Relaxed structures from a DFT study of the aqueous cleavage of the Ga-O bond of Ga(OH)2(H2O)-OZn(OH)(H2O)2 (a cluster model of an oxide of In, Ga, Zn or Sn, such as IGZO or ITO) by H2O2 (keeping its O-O bond); 3 further explicit waters

They can include metastable forms and fragments. Learned potentials proposed many of the starting structures.

The reactants' complex (1 Ga, 17 H, 12 O and 1 Zn atoms, singlet), relaxed in B3LYP-D4 in a continuum of water:
31
pbc="F F F"
O 1.089 2.133 -2.333
Zn -0.054 0.924 -1.405
O -1.576 0.022 -2.444
O -0.969 1.817 0.187
O 0.673 -0.752 -0.585
Ga -0.43 -1.948 0.358
O 0.221 -3.658 0.51
O -2.041 -1.777 -0.605
O 3.389 2.211 -1.05
O -3.172 0.274 0.651
O -3.163 -0.176 2.024
O 2.796 0.316 0.761
O -0.721 -1.242 2.066
O 0.584 1.134 2.259
H 1.225 1.85 -3.249
H -1.884 -0.736 -1.86
H -2.352 0.583 -2.603
H -0.386 1.666 0.989
H -1.806 1.324 0.389
H 0.447 -4.034 -0.354
H -2.512 -2.613 -0.738
H 2.535 2.189 -1.59
H 4.09 1.96 -1.669
H -2.908 -0.546 0.137
H -2.236 -0.549 2.131
H 3.582 -0.143 1.092
H 3.119 1.002 0.112
H -0.613 -1.9 2.769
H 1.489 -0.512 -0.082
H 1.443 0.931 1.826
H 0.139 0.251 2.306

The products' complex (1 Ga, 17 H, 12 O and 1 Zn atoms, singlet), relaxed in B3LYP-D4 in a continuum of water:
31
pbc="F F F"
O -1.721 -0.03 -0.134
Zn -0.758 -1.648 0.66
O -1.538 -3.271 0.022
O -0.78 -1.068 2.593
O 1.166 -1.555 0.095
Ga 1.069 2.005 1.244
O 2.289 0.633 1.005
O 1.842 3.64 1.582
O -0.149 2.043 -0.179
O -1.032 2.18 2.972
O 0.138 1.34 2.775
O 0.983 -1.427 -2.549
O 0.652 1.309 -2.671
O -1.466 -2.711 -2.577
H -1.146 0.803 -0.169
H -2.445 -3.379 0.344
H 1.19 -1.52 -0.907
H -0.405 -0.128 2.701
H -0.277 -1.638 3.196
H 3.067 0.908 0.498
H 1.327 4.363 1.194
H -2.024 -0.191 -1.041
H -0.645 2.875 -0.218
H -0.793 2.673 3.777
H 1.627 -0.722 0.422
H 0.825 -0.458 -2.655
H 1.492 1.747 -2.874
H 0.1 -1.861 -2.642
H 0.413 1.617 -1.76
H -1.542 -2.993 -1.615
H -1.459 -3.533 -3.089

An intermediate (1 Ga, 17 H, 12 O and 1 Zn atoms, singlet), relaxed in B3LYP-D4 in a continuum of water:
31
pbc="F F F"
O -0.281 0.772 1.962
Zn -1.454 0.913 0.439
O -1.749 2.89 0.009
O -3.085 -0.257 0.577
O -0.478 0.433 -1.232
Ga 1.141 1.365 -1.461
O 0.538 3.113 -1.236
O 1.874 0.876 -3.072
O 0.117 -1.839 2.355
O 2.101 1.575 1.161
O 2.328 0.837 -0.073
O -1.915 -2.581 0.68
O 2.069 -1.798 0.32
O -0.023 -2.259 -1.351
H -0.578 1.302 2.715
H -2.485 3.07 -0.599
H -0.9 3.127 -0.492
H -2.73 -1.21 0.599
H -3.692 -0.204 -0.18
H 1.193 3.691 -0.817
H 2.771 1.227 -3.179
H -0.051 -0.856 2.299
H 0.869 -1.964 1.736
H 1.204 1.243 1.489
H 2.23 -0.819 0.206
H -1.382 -2.605 -0.145
H -1.227 -2.382 1.37
H 0.816 -2.218 -0.825
H 2.94 -2.221 0.285
H 0.203 -2.676 -2.195
H -0.362 -0.542 -1.344
